Relaxed surfaces of SrB2O4 (Pbcn)

Miller indices refer to the conventional cell with roughly a = 11.9 Å, b = 4.3 Å, c = 6.5 Å. A slab's termination, or an adsorbate's site, needn't be the most stable one. Unless it was free, the lattice is the bulk crystal's, which may come from another functional.

A (001) slab (16 B, 32 O and 8 Sr atoms), relaxed in r2SCAN+rVV10:
56
Lattice="4.3348 0 0 0 12.0415 0 0 0 27.0864" pbc="T T F"
O 3.267 7.086 7.9
O 1.099 10.976 7.9
B 2.868 8.343 7.965
O 1.475 8.565 8.034
O 3.642 9.497 8.034
B 0.7 9.719 7.965
Sr 1.022 6.099 8.699
Sr 3.19 11.964 8.699
O 3.701 2.534 9.041
O 1.534 3.487 9.041
B 0.745 2.369 9.304
B 2.913 3.652 9.304
O 1.163 1.182 9.709
O 3.33 4.839 9.709
O 1.021 7.12 10.924
O 3.188 10.942 10.924
B 1.43 8.363 11.151
B 3.597 9.699 11.151
O 2.814 8.563 11.3
O 0.647 9.499 11.3
Sr 1.125 0.026 11.919
Sr 3.292 5.995 11.919
O 0.663 2.538 12.67
O 2.83 3.483 12.67
B 3.609 2.338 12.774
B 1.442 3.682 12.774
O 3.195 1.087 12.922
O 1.027 4.934 12.922
O 3.308 7.108 14.164
O 1.14 10.954 14.164
B 2.893 8.359 14.312
B 0.725 9.703 14.312
O 1.504 8.559 14.417
O 3.672 9.503 14.417
Sr 1.042 6.047 15.167
Sr 3.21 12.015 15.167
O 3.688 2.542 15.787
O 1.521 3.479 15.787
B 0.737 2.343 15.936
B 2.905 3.678 15.936
O 1.147 1.099 16.162
O 3.314 4.922 16.162
O 1.004 7.203 17.377
O 3.172 10.86 17.377
B 1.422 8.389 17.782
B 3.59 9.673 17.782
O 2.801 8.555 18.046
O 0.634 9.507 18.046
Sr 1.145 0.078 18.388
Sr 3.313 5.943 18.388
B 3.634 2.322 19.122
O 0.692 2.544 19.052
O 2.86 3.476 19.052
B 1.467 3.699 19.122
O 3.236 1.066 19.186
O 1.068 4.955 19.186

A (001) slab (24 B, 48 O and 12 Sr atoms), relaxed in r2SCAN+rVV10 with the first 40 atoms held:
84
Lattice="4.3348 0 0 0 12.0415 0 0 0 33.5568" pbc="T T F"
O 0.657 2.539 12.586
O 2.825 3.482 12.586
B 3.605 2.341 12.717
B 1.437 3.68 12.717
O 3.191 1.097 12.916
O 1.024 4.924 12.916
O 3.311 7.118 14.17
O 1.143 10.945 14.17
B 2.897 8.361 14.37
B 0.73 9.701 14.37
O 1.51 8.56 14.501
O 3.677 9.503 14.501
Sr 3.206 0 15.161
Sr 1.039 6.021 15.161
O 3.677 2.539 15.821
O 1.51 3.482 15.821
B 0.73 2.341 15.952
B 2.897 3.68 15.952
O 1.143 1.097 16.151
O 3.311 4.924 16.151
O 1.024 7.118 17.406
O 3.191 10.945 17.406
B 1.437 8.361 17.605
B 3.605 9.701 17.605
O 2.825 8.56 17.736
O 0.657 9.503 17.736
Sr 1.128 0 18.396
Sr 3.296 6.021 18.396
O 0.657 2.539 19.056
O 2.825 3.482 19.056
B 3.605 2.341 19.187
B 1.437 3.68 19.187
O 3.191 1.097 19.386
O 1.024 4.924 19.386
O 3.311 7.118 20.641
O 1.143 10.945 20.641
B 2.897 8.361 20.84
B 0.73 9.701 20.84
O 1.51 8.56 20.971
O 3.677 9.503 20.971
O 3.273 7.087 7.893
O 1.106 10.975 7.893
B 2.875 8.343 7.964
O 1.482 8.565 8.038
O 3.649 9.497 8.038
B 0.707 9.719 7.964
Sr 1.028 6.098 8.696
Sr 3.195 11.964 8.696
O 3.701 2.534 9.078
O 1.534 3.487 9.078
B 0.747 2.364 9.328
B 2.915 3.657 9.328
O 1.166 1.169 9.706
O 3.334 4.852 9.706
O 1.026 7.119 10.924
O 3.193 10.943 10.924
B 1.435 8.363 11.146
B 3.602 9.699 11.146
O 2.818 8.564 11.292
O 0.651 9.499 11.292
Sr 1.128 0.014 11.919
Sr 3.295 6.007 11.919
Sr 1.04 6.034 21.638
Sr 3.207 12.028 21.638
O 3.684 2.543 22.264
O 1.517 3.478 22.264
B 0.733 2.343 22.411
B 2.9 3.678 22.411
O 1.142 1.098 22.632
O 3.309 4.923 22.632
O 1.001 7.19 23.851
O 3.168 10.873 23.851
B 1.42 8.385 24.229
B 3.588 9.677 24.229
O 2.801 8.554 24.478
O 0.634 9.508 24.478
Sr 1.139 0.077 24.861
Sr 3.307 5.944 24.861
O 0.686 2.545 25.518
O 2.853 3.476 25.518
B 3.628 2.322 25.593
B 1.46 3.699 25.593
O 3.229 1.066 25.664
O 1.062 4.954 25.664
